Relaxed structures: Pd2AgAuZn

In Pd2AgAuZn, every Ag atom was replaced by Cu, Cd or Pt. Each began in the structure of Pd2AgAuZn, and the atoms and the lattice relaxed within its symmetry.

Pd2AgAuZn (Cmcm), relaxed in HSE12s:
{"group": "Cmcm", "cell": {"a": 4.207, "b": 17.814, "c": 4.194}, "sites": [["Ag", "4c", 0, 0.4444, 0.75], ["Au", "4c", 0, 0.0559, 0.75], ["Pd", "4c", 0, 0.1639, 0.25], ["Pd", "4c", 0, 0.3358, 0.25], ["Zn", "4c", 0, 0.2499, 0.75]]}

Pd2CuAuZn (Cmcm), relaxed in PBEsol:
{"group": "Cmcm", "cell": {"a": 3.965, "b": 17.712, "c": 4.025}, "sites": [["Au", "4c", 0, 0.4492, 0.75], ["Cu", "4c", 0, 0.0522, 0.75], ["Pd", "4c", 0, 0.1574, 0.25], ["Pd", "4c", 0, 0.3436, 0.25], ["Zn", "4c", 0, 0.2496, 0.75]]}

Pd2CuAuZn (Cmcm), relaxed in HSE06:
{"group": "Cmcm", "cell": {"a": 4.081, "b": 17.403, "c": 4.136}, "sites": [["Au", "4c", 0, 0.4492, 0.75], ["Cu", "4c", 0, 0.0528, 0.75], ["Pd", "4c", 0, 0.1586, 0.25], ["Pd", "4c", 0, 0.3423, 0.25], ["Zn", "4c", 0, 0.2496, 0.75]]}

Pd2CuAuZn (Cmcm), relaxed in HSE12s:
{"group": "Cmcm", "cell": {"a": 4.095, "b": 17.346, "c": 4.149}, "sites": [["Au", "4c", 0, 0.051, 0.75], ["Cu", "4c", 0, 0.4467, 0.75], ["Pd", "4c", 0, 0.1581, 0.25], ["Pd", "4c", 0, 0.3409, 0.25], ["Zn", "4c", 0, 0.2503, 0.75]]}

Pd2CdAuZn (Cmcm), relaxed in PBEsol:
{"group": "Cmcm", "cell": {"a": 4.09, "b": 18.483, "c": 4.109}, "sites": [["Au", "4c", 0, 0.444, 0.75], ["Cd", "4c", 0, 0.0605, 0.75], ["Pd", "4c", 0, 0.1646, 0.25], ["Pd", "4c", 0, 0.336, 0.25], ["Zn", "4c", 0, 0.2505, 0.75]]}

Pd2CdAuZn (Cmcm), relaxed in HSE06:
{"group": "Cmcm", "cell": {"a": 4.135, "b": 18.667, "c": 4.171}, "sites": [["Au", "4c", 0, 0.444, 0.75], ["Cd", "4c", 0, 0.0619, 0.75], ["Pd", "4c", 0, 0.1651, 0.25], ["Pd", "4c", 0, 0.3354, 0.25], ["Zn", "4c", 0, 0.2507, 0.75]]}

Pd2CdAuZn (Cmcm), relaxed in HSE12s:
{"group": "Cmcm", "cell": {"a": 4.142, "b": 18.608, "c": 4.181}, "sites": [["Au", "4c", 0, 0.4442, 0.75], ["Cd", "4c", 0, 0.0621, 0.75], ["Pd", "4c", 0, 0.1652, 0.25], ["Pd", "4c", 0, 0.3352, 0.25], ["Zn", "4c", 0, 0.2508, 0.75]]}

Pd2PtAuZn (Cmcm), relaxed in PBEsol:
{"group": "Cmcm", "cell": {"a": 4.015, "b": 18.321, "c": 4.008}, "sites": [["Au", "4c", 0, 0.0549, 0.75], ["Pd", "4c", 0, 0.1611, 0.25], ["Pd", "4c", 0, 0.3391, 0.25], ["Pt", "4c", 0, 0.4466, 0.75], ["Zn", "4c", 0, 0.2497, 0.75]]}

Pd2PtAuZn (Cmcm), relaxed in r2SCAN+SOC:
{"group": "Cmcm", "cell": {"a": 4.037, "b": 18.424, "c": 4.041}, "sites": [["Au", "4c", 0, 0.4451, 0.75], ["Pd", "4c", 0, 0.1618, 0.25], ["Pd", "4c", 0, 0.3384, 0.25], ["Pt", "4c", 0, 0.0534, 0.75], ["Zn", "4c", 0, 0.2503, 0.75]]}

Pd2PtAuZn (Cmcm), relaxed in HSE06:
{"group": "Cmcm", "cell": {"a": 4.081, "b": 18.151, "c": 4.087}, "sites": [["Au", "4c", 0, 0.4452, 0.75], ["Pd", "4c", 0, 0.162, 0.25], ["Pd", "4c", 0, 0.3383, 0.25], ["Pt", "4c", 0, 0.053, 0.75], ["Zn", "4c", 0, 0.2502, 0.75]]}

Pd2PtAuZn (Cmcm), relaxed in HSE12s:
{"group": "Cmcm", "cell": {"a": 4.091, "b": 18.075, "c": 4.09}, "sites": [["Au", "4c", 0, 0.0549, 0.75], ["Pd", "4c", 0, 0.1619, 0.25], ["Pd", "4c", 0, 0.3379, 0.25], ["Pt", "4c", 0, 0.4473, 0.75], ["Zn", "4c", 0, 0.2499, 0.75]]}

Pd2CuAuZn (Cmcm), held on the lattice of Pd2AgAuZn, relaxed in r2SCAN:
{"group": "Cmcm", "cell": {"a": 4.157, "b": 17.959, "c": 4.148}, "sites": [["Au", "4c", 0, 0.0512, 0.75], ["Cu", "4c", 0, 0.4471, 0.75], ["Pd", "4c", 0, 0.1583, 0.25], ["Pd", "4c", 0, 0.3412, 0.25], ["Zn", "4c", 0, 0.2504, 0.75]]}

Pd2CuAuZn (Cmcm), held on the lattice of Pd2AgAuZn, relaxed in PBEsol:
{"group": "Cmcm", "cell": {"a": 4.117, "b": 17.854, "c": 4.103}, "sites": [["Au", "4c", 0, 0.0511, 0.75], ["Cu", "4c", 0, 0.4477, 0.75], ["Pd", "4c", 0, 0.1572, 0.25], ["Pd", "4c", 0, 0.3424, 0.25], ["Zn", "4c", 0, 0.2504, 0.75]]}

Pd2CuAuZn (Cmcm), held on the lattice of Pd2AgAuZn, relaxed in HSE06:
{"group": "Cmcm", "cell": {"a": 4.199, "b": 17.836, "c": 4.187}, "sites": [["Au", "4c", 0, 0.0514, 0.75], ["Cu", "4c", 0, 0.4463, 0.75], ["Pd", "4c", 0, 0.1587, 0.25], ["Pd", "4c", 0, 0.3407, 0.25], ["Zn", "4c", 0, 0.2503, 0.75]]}

Pd2CuAuZn (Cmcm), held on the lattice of Pd2AgAuZn, relaxed in HSE12s:
{"group": "Cmcm", "cell": {"a": 4.208, "b": 17.813, "c": 4.195}, "sites": [["Au", "4c", 0, 0.0516, 0.75], ["Cu", "4c", 0, 0.4456, 0.75], ["Pd", "4c", 0, 0.1593, 0.25], ["Pd", "4c", 0, 0.34, 0.25], ["Zn", "4c", 0, 0.2502, 0.75]]}
